Relaxed surfaces of CsScO2 (Pbca)

Miller indices refer to the conventional cell with roughly a = 6.2 Å, b = 12.4 Å, c = 17.6 Å. A slab's termination, or an adsorbate's site, needn't be the most stable one. Unless it was free, the lattice is the bulk crystal's, which may come from another functional.

A (011) slab (32 Cs, 64 O and 32 Sc atoms), relaxed in r2SCAN with the first 76 atoms held:
128
Lattice="6.1281 0 0 0 21.3498 0 0 0 37.1414" pbc="T T F"
Cs 1.236 6.206 12.443
Cs 4.597 0.868 12.479
Cs 4.597 11.621 12.589
Cs 1.828 16.993 12.601
O 1.975 2.252 13.106
O 4.326 7.504 13.103
O 1.802 13.882 13.224
O 4.153 19.134 13.222
Cs 4.3 4.393 13.727
Cs 1.531 9.764 13.738
Cs 1.531 20.517 13.849
Cs 4.892 15.18 13.885
Sc 1.326 2.619 14.941
Sc 4.582 7.977 15.008
O 5.643 1.841 15.143
Sc 4.582 18.726 15.112
O 1.262 4.584 15.17
Sc 1.738 13.445 15.154
O 0.323 18.078 15.228
O 4.153 9.896 15.252
O 0.485 11.954 15.541
O 0.323 7.653 15.581
O 3.549 12.996 15.821
O 3.387 17.297 15.781
O 3.387 6.872 16.134
O 1.089 15.054 16.11
O 2.579 1.759 16.219
Sc 1.518 6.224 16.25
Sc 4.802 11.505 16.208
O 4.326 20.365 16.192
Sc 4.39 0.98 16.421
Sc 1.518 16.972 16.354
Cs 4.596 4.433 17.513
Cs 1.828 9.77 17.477
Cs 4.596 15.185 17.623
Cs 1.236 20.557 17.635
O 1.089 5.816 18.14
O 4.866 11.068 18.138
O 5.039 1.348 18.256
O 1.262 17.446 18.259
Cs 4.892 7.957 18.761
Cs 1.533 13.329 18.773
Cs 1.533 2.732 18.883
Cs 4.3 18.744 18.919
Sc 1.738 6.184 19.976
Sc 4.61 11.542 20.043
Sc 4.61 0.94 20.146
O 3.549 5.405 20.177
O 1.802 8.149 20.205
Sc 1.326 17.009 20.188
O 2.741 0.292 20.263
O 5.039 13.46 20.286
O 2.741 11.217 20.615
O 2.579 15.518 20.575
O 5.805 20.862 20.815
O 5.643 16.56 20.856
O 1.975 18.618 21.145
O 4.866 2.58 21.226
O 5.805 10.436 21.168
Sc 4.39 15.069 21.242
O 0.485 5.324 21.253
Sc 1.546 9.788 21.284
Sc 1.546 20.537 21.388
Sc 4.802 4.545 21.455
Cs 4.597 7.997 22.548
Cs 1.236 13.335 22.512
Cs 1.828 2.771 22.669
Cs 4.597 18.75 22.658
O 1.975 9.38 23.175
O 4.326 14.632 23.172
O 4.153 4.912 23.29
O 1.802 21.01 23.293
Cs 4.3 11.521 23.795
Cs 1.531 16.893 23.807
Cs 1.531 6.296 23.917
Cs 4.892 0.958 23.953
Cs 1.365 7.137 8.319
O 1.253 9.876 8.338
Cs 4.257 10.942 8.558
Sc 4.594 4.488 10.142
O 5.029 6.333 10.118
Sc 1.754 20.46 10.071
Sc 1.28 9.907 10.219
O 3.428 19.595 10.221
O 1.827 0.999 10.273
Sc 4.621 15.196 10.262
O 2.807 14.698 10.359
O 2.814 4.133 10.702
O 2.502 8.375 10.713
O 5.781 13.81 10.846
O 5.558 9.47 10.899
O 5.844 3.433 11.135
O 2.017 11.57 11.075
Sc 1.563 2.685 11.241
Sc 4.352 7.957 11.18
O 4.962 16.823 11.226
O 0.424 19.663 11.198
Sc 1.573 13.451 11.308
Sc 4.782 18.781 11.397
Sc 1.262 9.801 24.999
O 5.575 9.007 25.101
Sc 4.537 15.101 25.079
Sc 4.53 4.576 25.206
O 1.153 11.763 25.221
O 4.054 17.009 25.221
Sc 1.766 20.574 25.23
O 0.293 3.932 25.504
O 0.515 19.101 25.509
O 3.307 3.058 25.701
O 0.259 14.898 25.755
O 3.567 20.117 25.869
O 1.032 0.854 26.23
O 4.241 6.214 26.187
O 3.36 14.019 26.243
Sc 4.825 18.552 26.17
Sc 1.539 2.693 26.262
O 2.472 8.977 26.356
Sc 1.441 13.398 26.379
Sc 4.339 8.225 26.483
Cs 4.525 11.604 27.48
Cs 1.874 17.348 27.562
Cs 1.004 6.627 27.664
O 4.973 18.215 28.038
O 5.184 8.653 28.143
O 0.903 12.942 28.164
Cs 5.013 21.135 28.15
Cs 5.054 15.173 28.58
Cs 1.377 10.172 28.928

A (102) slab (48 Cs, 96 O and 48 Sc atoms), relaxed in r2SCAN with the first 64 atoms held:
192
Lattice="12.3366 0 0 0 21.3034 0 0 0 30.5577" pbc="T T F"
Sc 3.214 1.971 13.202
Sc 2.954 12.623 13.202
Sc 0.064 7.169 13.347
Sc 6.105 17.82 13.347
O 2.669 0.073 13.399
O 11.093 2.73 13.446
Sc 6.232 7.153 13.369
O 3.5 10.724 13.399
O 7.412 13.382 13.446
Sc 12.273 17.805 13.369
Sc 9.383 1.735 13.539
O 5.952 5.196 13.454
O 1.892 7.9 13.549
Sc 9.122 12.386 13.539
O 0.216 15.847 13.454
O 4.276 18.552 13.549
O 11.093 8.581 13.816
O 7.412 19.233 13.816
O 1.892 3.212 13.997
O 8.06 7.59 13.99
O 4.276 13.863 13.997
O 10.445 18.242 13.99
O 4.925 2.22 14.171
O 1.244 12.872 14.171
O 8.06 2.901 14.438
Sc 3.214 9.067 14.447
O 10.445 13.553 14.438
Sc 2.954 19.719 14.447
O 12.121 5.606 14.533
O 4.925 8.072 14.54
O 6.384 16.258 14.533
O 1.244 18.724 14.54
O 9.668 0.077 14.588
Sc 0.064 3.649 14.617
Sc 6.232 3.633 14.639
O 8.837 10.729 14.588
Sc 6.105 14.3 14.617
Sc 12.273 14.285 14.639
Sc 9.383 8.83 14.784
Sc 9.122 19.482 14.784
Cs 3.181 5.598 15.643
Cs 2.987 16.25 15.643
Cs 0.067 0.085 15.873
Cs 6.236 0.085 15.874
Cs 6.101 10.737 15.873
Cs 12.269 10.736 15.874
Cs 9.349 5.258 16.127
Cs 9.156 15.91 16.127
O 2.669 9.524 16.301
O 3.5 20.176 16.301
O 12.121 3.061 16.489
O 5.952 4.215 16.51
O 6.384 13.713 16.489
O 0.216 14.867 16.51
O 9.668 8.404 16.698
O 8.837 19.055 16.698
Cs 3.181 2.018 16.872
Cs 2.987 12.67 16.872
Cs 0.067 7.191 17.125
Cs 6.236 7.191 17.126
Cs 6.101 17.843 17.125
Cs 12.269 17.843 17.126
Cs 9.349 1.678 17.355
Cs 9.156 12.33 17.355
Sc 3.176 5.44 8.365
Sc 2.993 16.092 8.365
Sc 6.137 0.031 8.454
O 2.693 3.621 8.474
O 5.914 8.753 8.524
Sc 6.226 10.615 8.523
Sc 0.031 10.682 8.454
O 3.475 14.273 8.474
O 0.254 19.405 8.524
Sc 12.279 21.267 8.523
O 11.01 6.133 8.553
O 7.494 16.785 8.553
Sc 9.354 5.257 8.686
Sc 9.15 15.908 8.686
O 4.412 0.722 8.772
O 1.756 11.373 8.772
O 7.471 1.309 8.85
O 11.034 11.961 8.85
O 4.838 5.79 9.23
O 1.87 6.576 9.154
O 1.33 16.442 9.23
O 4.298 17.227 9.154
O 10.625 0.466 9.307
O 7.88 11.117 9.307
Sc 3.01 1.933 9.443
Sc 3.158 12.585 9.443
O 1.319 0.891 9.461
O 7.998 6.294 9.535
O 12.151 9.077 9.465
O 4.849 11.543 9.461
O 10.507 16.946 9.535
O 6.354 19.728 9.465
O 9.554 3.597 9.609
Sc 0.019 7.109 9.608
Sc 6.21 7.158 9.647
O 8.951 14.249 9.609
Sc 6.149 17.761 9.608
Sc 12.295 17.809 9.647
Sc 9.141 1.664 9.826
Sc 9.364 12.316 9.826
Cs 3.163 9.059 10.421
Cs 3.005 19.711 10.421
Cs 0.072 3.619 10.544
Cs 6.097 14.271 10.544
Cs 6.229 3.578 10.657
Cs 12.276 14.23 10.657
Cs 9.34 8.769 10.931
Cs 9.165 19.421 10.931
O 3.46 2.417 11.286
O 2.708 13.069 11.286
O 12.061 6.606 11.473
O 5.964 7.752 11.491
O 6.444 17.258 11.473
O 0.204 18.404 11.491
O 8.769 1.29 11.702
O 9.736 11.941 11.702
Cs 3.169 5.515 11.967
Cs 2.999 16.167 11.967
Cs 6.063 0.044 12.148
Cs 0.105 10.696 12.148
Cs 12.3 0.083 12.169
Cs 6.205 10.734 12.169
Cs 9.351 5.19 12.411
Cs 9.154 15.842 12.411
Sc 2.933 9.084 18.225
Sc 3.235 19.736 18.225
Sc 0.066 3.64 18.361
Sc 6.168 3.644 18.403
O 3.537 7.211 18.444
O 7.386 9.874 18.414
Sc 0 14.296 18.403
Sc 6.102 14.291 18.361
O 2.631 17.863 18.444
O 11.119 20.525 18.414
O 5.894 1.693 18.468
O 1.896 4.353 18.489
O 0.274 12.345 18.468
O 4.273 15.004 18.489
Sc 9.091 8.878 18.554
Sc 9.414 19.53 18.554
O 11.095 5.054 18.86
O 7.41 15.705 18.86
O 7.991 4.032 19.067
O 10.514 14.683 19.067
O 1.197 9.313 19.16
O 4.21 10.278 19.159
O 4.972 19.965 19.16
O 1.958 20.93 19.159
Sc 3.107 5.563 19.513
O 10.384 10.035 19.535
Sc 3.062 16.215 19.513
O 8.121 20.686 19.535
O 12.19 2.098 19.612
O 6.315 12.75 19.612
Sc 0.074 0.086 19.693
Sc 6.233 0.14 19.69
O 4.87 4.526 19.654
O 8.794 7.245 19.669
Sc 6.095 10.738 19.693
Sc 12.272 10.791 19.69
O 1.298 15.178 19.654
O 9.711 17.897 19.669
Sc 9.35 5.283 19.846
Sc 9.155 15.935 19.846
Cs 3.216 2.071 20.527
Cs 2.953 12.723 20.527
Cs 5.926 7.243 20.742
Cs 12.056 7.341 20.742
Cs 0.242 17.895 20.742
Cs 6.449 17.993 20.742
Cs 9.612 1.792 21.038
Cs 8.893 12.443 21.038
O 2.298 6.07 21.187
O 3.87 16.722 21.187
O 6.547 10.061 21.432
O 11.958 20.713 21.432
O 5.749 0.701 21.455
O 0.419 11.353 21.455
O 9.668 4.728 21.644
O 8.837 15.38 21.644
Cs 2.748 9.134 21.768
Cs 3.42 19.786 21.768
Cs 6.493 3.454 21.961
Cs 0.134 4.027 21.98
Cs 12.011 14.106 21.961
Cs 6.034 14.678 21.98
Cs 8.913 8.892 22.155
Cs 9.592 19.544 22.155

A (120) slab (48 Cs, 96 O and 48 Sc atoms), relaxed in r2SCAN with the first 72 atoms held:
192
Lattice="17.3898 0 0 0 17.4248 0 0 0 29.5241" pbc="T T F"
O 3.98 2.568 12.533
O 6.973 3.878 12.511
O 4.942 10.569 12.485
O 11.576 17.081 12.537
O 1.608 0.344 12.639
O 9.204 14.857 12.644
O 8.242 6.856 12.692
O 6.211 13.547 12.665
O 15.213 4.834 12.97
O 0.129 14.857 13.026
O 13.013 10.569 13.113
O 2.198 9.056 13.225
Cs 10 3.245 13.397
Sc 9.913 7.616 13.437
Cs 10.137 11.958 13.534
Sc 5.458 3.282 13.64
Sc 14.172 3.282 13.621
Cs 5.464 7.623 13.628
Cs 14.16 7.623 13.627
Sc 10.097 16.329 13.621
Sc 0.928 7.616 13.73
Sc 5.567 11.994 13.71
Sc 14.243 11.994 13.73
Cs 5.561 16.335 13.722
Cs 14.255 16.335 13.723
Cs 0.888 3.245 13.817
Sc 1.112 16.329 13.913
Cs 1.025 11.958 13.953
O 8.827 0.344 14.125
O 15.402 1.857 14.238
O 10.896 6.145 14.324
O 13.202 13.547 14.38
O 4.814 4.834 14.685
O 1.821 6.145 14.707
O 9.417 9.056 14.711
O 2.783 15.568 14.658
O 16.839 8.368 14.813
O 7.045 11.28 14.817
O 4.052 12.591 14.839
O 6.083 1.857 14.866
O 13.053 3.878 15.144
O 15.36 11.28 15.2
O 10.854 15.568 15.287
O 0.039 17.081 15.399
Sc 7.753 1.096 15.611
Cs 7.84 5.467 15.571
Cs 7.978 14.179 15.707
Cs 3.305 1.09 15.802
Cs 12.001 1.09 15.801
Sc 3.298 5.43 15.814
Sc 12.012 5.43 15.794
Sc 7.938 9.809 15.795
Sc 16.158 1.096 15.903
Cs 3.401 9.802 15.896
Cs 12.095 9.802 15.897
Sc 3.408 14.143 15.884
Sc 12.083 14.143 15.903
Cs 16.118 5.467 15.991
Sc 16.343 9.809 16.087
Cs 16.256 14.179 16.127
O 6.668 8.368 16.299
O 13.242 6.856 16.411
O 8.736 2.568 16.498
O 11.043 12.591 16.554
O 0.623 10.569 16.832
O 17.051 2.568 16.88
O 2.654 3.878 16.859
O 7.257 17.081 16.885
O 14.679 0.344 16.987
O 3.923 6.856 17.04
O 1.892 13.547 17.013
O 4.885 14.857 16.991
Cs 3.431 2.957 7.539
Cs 11.784 16.054 7.586
O 1.02 3.663 7.849
O 14.49 15.787 7.801
Cs 14.904 13.155 8.333
O 11.163 13.579 8.835
Cs 14.367 3.115 8.871
O 0.168 10.557 8.885
O 16.418 1.021 8.961
O 11.95 5.598 8.995
Cs 1.263 16.222 9.016
Cs 1.002 7.814 9.089
O 4.094 14.553 9.149
Sc 14.989 16.928 9.205
Sc 0.431 2.571 9.257
Sc 13.458 6.92 9.301
Cs 9.582 7.937 9.332
O 6.809 9.007 9.276
Sc 10.543 4.2 9.39
Sc 1.215 11.947 9.501
Cs 5.494 11.945 9.488
Sc 10.037 12.282 9.49
Sc 5.434 7.831 9.649
Sc 5.183 15.955 9.694
O 13.284 0.405 9.843
O 2.175 1.757 9.856
O 0.216 13.526 10.026
O 14.929 6.045 10.051
O 13.291 8.634 10.116
O 10.891 2.525 10.221
O 9.052 5.014 10.184
O 3.717 8.493 10.307
O 8.353 12.699 10.39
O 6.965 15.656 10.387
O 10.893 10.88 10.545
O 5.946 6.201 10.564
O 15.417 15.657 10.75
O 17.174 3.756 10.789
O 2.318 11.372 10.989
O 4.333 17.144 10.953
Sc 12.113 1.125 11.2
Cs 16.041 9.895 11.191
Cs 12.478 14.497 11.197
Cs 7.654 1.049 11.335
Cs 3.027 5.175 11.369
Sc 16.308 5.374 11.421
Sc 12.183 9.719 11.438
Sc 3.046 1.13 11.505
Sc 7.529 5.449 11.471
Sc 7.722 14.214 11.51
Sc 16.447 14.173 11.515
Sc 3.265 9.828 11.745
Cs 16.384 0.938 11.797
Cs 7.79 10.006 11.753
Cs 12.296 5.339 11.898
Cs 3.104 14.126 11.884
O 0.151 6.815 12.04
O 11.096 8.228 12.02
O 15.343 12.66 12.22
O 13.018 2.492 12.256
O 10.912 4.765 17.304
O 13.237 14.933 17.268
O 15.159 9.197 17.504
O 8.714 10.61 17.484
Cs 5.761 3.299 17.64
Cs 13.959 12.086 17.626
Cs 9.871 16.487 17.727
Cs 1.076 7.419 17.772
Sc 5.601 7.597 17.779
Sc 1.144 3.211 18.014
Sc 9.808 3.251 18.009
Sc 5.82 16.295 18.019
Sc 14.072 7.706 18.086
Sc 1.337 11.976 18.053
Sc 9.947 12.05 18.103
Cs 5.838 12.249 18.155
Cs 1.212 16.376 18.189
Cs 13.777 2.927 18.327
Cs 10.214 7.53 18.333
Sc 14.142 16.3 18.324
O 6.548 6.053 18.535
O 4.533 0.28 18.571
O 9.082 13.668 18.735
O 10.838 1.768 18.774
O 15.362 6.545 18.979
O 2.92 11.224 18.961
O 1.9 1.769 19.137
O 0.513 4.725 19.134
O 5.149 8.932 19.217
O 17.204 12.411 19.34
O 15.365 14.899 19.303
O 12.964 8.791 19.408
O 8.649 3.898 19.498
O 11.326 11.38 19.473
O 6.69 15.668 19.668
O 12.971 17.02 19.681
Sc 3.682 1.47 19.83
Sc 3.432 9.594 19.875
Sc 16.219 5.143 20.034
Cs 3.372 5.48 20.036
Sc 7.651 5.478 20.023
Sc 15.712 13.225 20.134
O 2.056 8.418 20.248
Cs 16.673 9.488 20.192
Sc 12.798 10.504 20.223
Sc 11.266 0.497 20.319
Sc 8.435 14.854 20.267
O 4.771 2.872 20.375
Cs 7.864 9.61 20.435
Cs 7.602 1.203 20.508
O 14.305 11.827 20.529
O 8.697 6.868 20.639
O 9.838 16.404 20.563
O 15.092 3.846 20.689
Cs 11.888 14.31 20.653
Cs 11.351 4.27 21.191
O 11.765 1.638 21.723
O 7.846 13.762 21.675
Cs 14.471 1.371 21.938
Cs 5.435 14.468 21.985

A (011) slab (32 Cs, 64 O and 32 Sc atoms), relaxed in r2SCAN with the first 64 atoms held:
128
Lattice="6.1281 0 0 0 21.3498 0 0 0 35.4605" pbc="T T F"
Sc 1.326 2.619 13.224
Sc 4.582 7.977 13.291
O 5.643 1.841 13.426
Sc 1.738 13.445 13.437
Sc 4.582 18.726 13.395
O 1.262 4.584 13.453
O 4.153 9.896 13.535
O 0.323 18.078 13.511
O 0.485 11.954 13.824
O 0.323 7.653 13.864
O 3.549 12.996 14.104
O 3.387 17.297 14.064
O 3.387 6.872 14.417
O 1.089 15.054 14.393
O 2.579 1.759 14.502
Sc 1.518 6.224 14.533
Sc 4.802 11.505 14.491
O 4.326 20.365 14.475
Sc 1.518 16.972 14.637
Sc 4.39 0.98 14.704
Cs 4.596 4.433 15.796
Cs 1.828 9.77 15.76
Cs 4.596 15.185 15.906
Cs 1.236 20.557 15.918
O 1.089 5.816 16.423
O 4.866 11.068 16.421
O 5.039 1.348 16.539
O 1.262 17.446 16.542
Cs 4.892 7.957 17.044
Cs 1.533 13.329 17.056
Cs 1.533 2.732 17.166
Cs 4.3 18.744 17.202
Sc 1.738 6.184 18.259
Sc 4.61 11.542 18.326
Sc 4.61 0.94 18.43
O 2.741 0.292 18.546
O 3.549 5.405 18.46
O 1.802 8.149 18.488
Sc 1.326 17.009 18.471
O 5.039 13.46 18.569
O 2.741 11.217 18.898
O 2.579 15.518 18.858
O 5.643 16.56 19.139
O 5.805 20.862 19.098
O 1.975 18.618 19.428
O 4.866 2.58 19.509
O 0.485 5.324 19.536
O 5.805 10.436 19.451
Sc 4.39 15.069 19.525
Sc 1.546 9.788 19.567
Sc 4.802 4.545 19.738
Sc 1.546 20.537 19.671
Cs 4.597 7.997 20.831
Cs 1.236 13.335 20.795
Cs 4.597 18.75 20.941
Cs 1.828 2.771 20.952
O 1.975 9.38 21.458
O 4.326 14.632 21.455
O 4.153 4.912 21.573
O 1.802 21.01 21.576
Cs 4.3 11.521 22.078
Cs 1.531 16.893 22.09
Cs 4.892 0.958 22.236
Cs 1.531 6.296 22.2
Sc 1.742 20.474 8.321
Sc 4.669 4.499 8.393
O 1.902 0.998 8.529
O 5.069 6.335 8.533
Sc 1.382 9.897 8.547
Sc 4.571 15.244 8.541
O 3.381 19.545 8.48
O 2.741 14.772 8.655
O 2.694 8.619 8.993
O 2.955 4.081 9.087
O 1.865 11.608 9.22
O 5.741 13.91 9.216
O 5.948 3.448 9.34
O 5.848 9.375 9.301
O 0.384 19.711 9.44
Sc 1.638 2.677 9.526
Sc 4.48 7.953 9.5
O 4.932 16.857 9.485
Sc 1.521 13.524 9.594
Sc 4.754 18.817 9.682
Cs 4.671 0.93 10.519
Cs 1.34 6.253 10.508
Cs 4.512 11.621 10.667
Cs 1.773 17.043 10.653
O 1.958 2.208 11.392
O 4.362 7.459 11.388
O 1.825 13.847 11.496
O 4.147 19.167 11.504
Cs 4.329 4.415 12.079
Cs 1.485 9.768 12.082
Cs 4.875 15.174 12.228
Cs 1.558 20.549 12.186
Sc 1.289 9.742 23.292
Sc 4.564 15.1 23.372
Sc 4.585 4.484 23.46
O 5.593 8.985 23.454
O 1.238 11.71 23.513
Sc 1.765 20.593 23.528
O 0.318 3.833 23.565
O 4.136 17.015 23.623
O 0.551 19.08 23.897
O 0.289 14.819 24.009
O 3.423 3.014 24.131
O 3.551 20.123 24.268
O 1.098 0.767 24.634
O 4.338 6.098 24.594
O 2.509 8.891 24.61
O 3.352 14.082 24.571
Sc 4.865 18.607 24.602
Sc 1.465 13.325 24.665
Sc 1.521 2.771 24.768
Sc 4.363 8.124 24.807
Cs 1.949 16.776 25.643
Cs 4.513 11.485 25.754
Cs 4.431 0.955 25.895
Cs 1.041 6.38 25.873
O 0.896 12.915 26.45
O 1.466 3.464 26.543
O 5.074 8.573 26.52
O 5.201 18.217 26.452
Cs 5.095 15.019 26.949
Cs 1.153 20.073 26.937
Cs 4.054 4.522 27.082
Cs 1.359 9.952 27.171

A (102) slab (48 Cs, 96 O and 48 Sc atoms), relaxed in r2SCAN with the first 74 atoms held:
192
Lattice="12.3366 0 0 0 21.3034 0 0 0 31.1877" pbc="T T F"
Cs 2.987 1.998 12.973
Cs 3.181 12.649 12.973
Cs 0.067 7.136 13.202
Cs 6.236 7.136 13.203
Cs 6.101 17.788 13.202
Cs 12.269 17.788 13.203
Cs 9.156 1.657 13.457
Cs 9.349 12.309 13.457
O 3.5 5.924 13.63
O 2.669 16.575 13.63
O 0.216 0.614 13.84
O 12.121 10.112 13.818
O 5.952 11.266 13.84
O 6.384 20.764 13.818
O 8.837 4.803 14.027
O 9.668 15.455 14.027
Cs 3.181 9.069 14.201
Cs 2.987 19.721 14.201
Cs 6.101 3.591 14.455
Cs 12.269 3.59 14.455
Cs 0.067 14.243 14.455
Cs 6.236 14.242 14.455
Cs 9.349 8.729 14.685
Cs 9.156 19.381 14.685
Sc 3.214 5.497 15.544
Sc 2.954 16.149 15.544
Sc 6.105 0.043 15.689
Sc 12.273 0.027 15.711
O 2.669 3.598 15.741
Sc 0.064 10.694 15.689
Sc 6.232 10.679 15.711
O 3.5 14.25 15.741
O 11.093 6.255 15.788
O 5.952 8.721 15.796
O 7.412 16.907 15.788
O 0.216 19.373 15.796
O 4.276 0.774 15.89
Sc 9.383 5.26 15.881
O 1.892 11.426 15.89
Sc 9.122 15.912 15.881
O 7.412 1.455 16.158
O 11.093 12.107 16.158
O 10.445 0.464 16.332
O 1.892 6.737 16.339
O 8.06 11.116 16.332
O 4.276 17.389 16.339
O 4.925 5.746 16.512
O 1.244 16.398 16.512
Sc 2.954 1.941 16.789
O 8.06 6.427 16.78
Sc 3.214 12.593 16.789
O 10.445 17.079 16.78
O 1.244 0.946 16.882
O 9.668 3.603 16.929
O 12.121 9.132 16.874
O 4.925 11.597 16.882
O 8.837 14.255 16.929
O 6.384 19.783 16.874
Sc 0.064 7.174 16.959
Sc 6.232 7.159 16.981
Sc 6.105 17.826 16.959
Sc 12.273 17.81 16.981
Sc 9.122 1.704 17.126
Sc 9.383 12.356 17.126
Cs 3.181 9.124 17.985
Cs 2.987 19.775 17.985
Cs 0.067 3.611 18.215
Cs 6.236 3.61 18.216
Cs 6.101 14.263 18.215
Cs 12.269 14.262 18.216
Cs 9.349 8.783 18.469
Cs 9.156 19.435 18.469
O 3.5 2.398 18.643
O 2.669 13.05 18.643
Cs 5.49 0.206 8.358
Cs 6.215 10.316 8.413
Cs 0.678 10.857 8.358
Cs 12.29 20.968 8.413
Cs 9.224 5.394 8.64
Cs 9.281 16.046 8.64
O 3.423 9.82 8.796
O 2.745 20.472 8.796
Cs 2.561 2.611 9.026
O 6.396 2.835 8.961
O 12.053 4.281 8.965
Cs 3.607 13.263 9.026
O 12.109 13.487 8.961
O 6.452 14.933 8.965
Cs 0.402 6.98 9.206
O 8.415 8.282 9.22
Cs 5.767 17.632 9.206
O 10.09 18.934 9.22
Cs 5.702 6.771 9.396
Cs 0.466 17.423 9.396
Cs 8.987 1.582 9.675
Cs 9.518 12.234 9.675
Sc 3.27 9.137 10.578
Sc 2.898 19.789 10.578
O 0.091 1.57 10.745
Sc 6.071 3.481 10.722
Sc 12.065 3.561 10.725
O 2.81 7.153 10.749
O 11.116 9.748 10.672
O 6.077 12.221 10.745
Sc 0.098 14.133 10.722
Sc 6.44 14.213 10.725
O 3.359 17.804 10.749
O 7.389 20.4 10.672
Sc 9.34 8.737 10.849
Sc 9.165 19.389 10.849
O 4.192 4.177 10.98
O 1.977 14.829 10.98
O 7.305 5.007 11.203
O 11.2 15.658 11.203
O 10.248 3.798 11.485
O 5.046 9.265 11.5
O 1.912 10.238 11.545
O 8.257 14.449 11.485
O 1.123 19.917 11.5
O 4.256 20.89 11.545
O 1.146 4.542 11.83
Sc 2.915 5.458 11.757
O 5.023 15.194 11.83
Sc 3.253 16.109 11.757
Sc 6.137 0.013 11.93
O 9.726 7.07 11.915
Sc 0.031 10.665 11.93
O 8.779 17.721 11.915
Sc 12.171 0.029 11.967
O 6.432 1.967 11.986
O 8.172 9.94 11.977
Sc 6.334 10.681 11.967
O 12.073 12.619 11.986
O 10.333 20.592 11.977
Sc 9.05 5.215 12.108
Sc 9.455 15.867 12.108
O 12.246 6.607 18.92
O 5.834 7.582 18.948
O 6.259 17.259 18.92
O 0.335 18.234 18.948
Cs 3.161 5.563 19.011
Cs 3.007 16.215 19.011
O 8.917 1.188 19.059
O 9.588 11.84 19.059
Cs 12.219 0.029 19.495
Cs 6.286 10.681 19.495
Cs 6.161 0.031 19.568
Cs 0.007 10.683 19.568
Cs 9.343 5.283 19.762
Cs 9.161 15.935 19.762
Sc 3.213 1.994 20.518
Sc 2.956 12.646 20.518
O 2.691 0.082 20.654
O 3.477 10.734 20.654
O 11.091 2.761 20.811
Sc 0.065 7.144 20.784
Sc 6.117 7.186 20.839
O 7.414 13.413 20.811
Sc 0.052 17.838 20.839
Sc 6.103 17.796 20.784
Sc 9.372 1.733 20.854
Sc 9.133 12.385 20.854
O 1.848 7.984 21.11
O 4.32 18.636 21.11
O 5.707 5.26 21.215
O 10.968 8.443 21.189
O 0.461 15.911 21.215
O 7.537 19.095 21.189
O 1.872 3.246 21.308
O 7.974 7.714 21.268
O 4.296 13.898 21.308
O 10.531 18.366 21.268
O 7.986 3.044 21.392
O 10.519 13.696 21.392
O 4.93 2.219 21.47
O 1.238 12.87 21.47
Sc 3.223 9.17 21.707
Sc 2.945 19.822 21.707
Sc 0.087 3.645 21.842
Sc 6.082 14.296 21.842
O 9.612 0.062 21.887
Sc 6.235 3.534 21.876
O 8.893 10.714 21.887
Sc 12.27 14.186 21.876
O 12.304 5.533 21.956
O 4.768 8.12 21.973
Sc 9.298 8.872 22.006
O 6.201 16.185 21.956
O 1.4 18.772 21.973
Sc 9.206 19.524 22.006
Cs 3.075 5.655 22.796
Cs 3.093 16.307 22.796
